Relaxed crystal structures

Ag2MgTe2 (R-3m), relaxed in HSE06+D3:
{"group": "R-3m", "cell": {"a": 4.363, "c": 21.684}, "sites": [["Mg", "3a", 0, 0, 0], ["Ag", "6c", 0, 0, 0.1335], ["Te", "6c", 0, 0, 0.2635]]}

Li2VTe2 (R-3m), relaxed in HSE06+D3:
{"group": "R-3m", "cell": {"a": 4.12, "c": 21.154}, "sites": [["V", "3a", 0, 0, 0], ["Li", "6c", 0, 0, 0.1313], ["Te", "6c", 0, 0, 0.2594]]}

Ti2PTe2 (R-3m), relaxed in HSE06+D3:
{"group": "R-3m", "cell": {"a": 3.554, "c": 27.375}, "sites": [["P", "3a", 0, 0, 0], ["Ti", "6c", 0, 0, 0.3809], ["Te", "6c", 0, 0, 0.2206]]}

Na2VTe2 (R-3m), relaxed in HSE06+D3:
{"group": "R-3m", "cell": {"a": 4.342, "c": 23.076}, "sites": [["V", "3a", 0, 0, 0], ["Na", "6c", 0, 0, 0.1313], ["Te", "6c", 0, 0, 0.2696]]}

Cu2MgTe2 (R-3m), relaxed in HSE06+D3:
{"group": "R-3m", "cell": {"a": 4.166, "c": 20.726}, "sites": [["Mg", "3a", 0, 0, 0], ["Cu", "6c", 0, 0, 0.132], ["Te", "6c", 0, 0, 0.2557]]}

Cu2VTe2 (R-3m), relaxed in HSE06+D3:
{"group": "R-3m", "cell": {"a": 4.069, "c": 20.463}, "sites": [["V", "3a", 0, 0, 0], ["Cu", "6c", 0, 0, 0.1349], ["Te", "6c", 0, 0, 0.2593]]}

Cu2VTe2 (R-3m), relaxed in r2SCAN+rVV10:
{"group": "R-3m", "cell": {"a": 4.117, "c": 20.666}, "sites": [["V", "3a", 0, 0, 0], ["Cu", "6c", 0, 0, 0.1351], ["Te", "6c", 0, 0, 0.2584]]}

Cu2MnTe2 (R-3m), relaxed in HSE06+D3:
{"group": "R-3m", "cell": {"a": 4.15, "c": 20.64}, "sites": [["Mn", "3a", 0, 0, 0], ["Cu", "6c", 0, 0, 0.1323], ["Te", "6c", 0, 0, 0.2563]]}

Cu2VTe2 (P-3m1), relaxed in HSE06+D3:
{"group": "P-3m1", "cell": {"a": 4.095, "c": 6.784}, "sites": [["V", "1a", 0, 0, 0], ["Cu", "2d", "1/3", "2/3", 0.6002], ["Te", "2d", "1/3", "2/3", 0.2233]]}

Cu2MgTe2 (P-3m1), relaxed in HSE06+D3:
{"group": "P-3m1", "cell": {"a": 4.126, "c": 6.988}, "sites": [["Mg", "1a", 0, 0, 0], ["Cu", "2d", "1/3", "2/3", 0.5986], ["Te", "2d", "1/3", "2/3", 0.2323]]}

Cu2VTe2 (I-42d), relaxed in HSE06+D3:
{"group": "I-42d", "cell": {"a": 5.897, "c": 11.946}, "sites": [["V", "4a", 0, 0, 0], ["Cu", "8d", 0.297, 0.25, 0.125], ["Te", "8c", 0, 0, 0.2373]]}
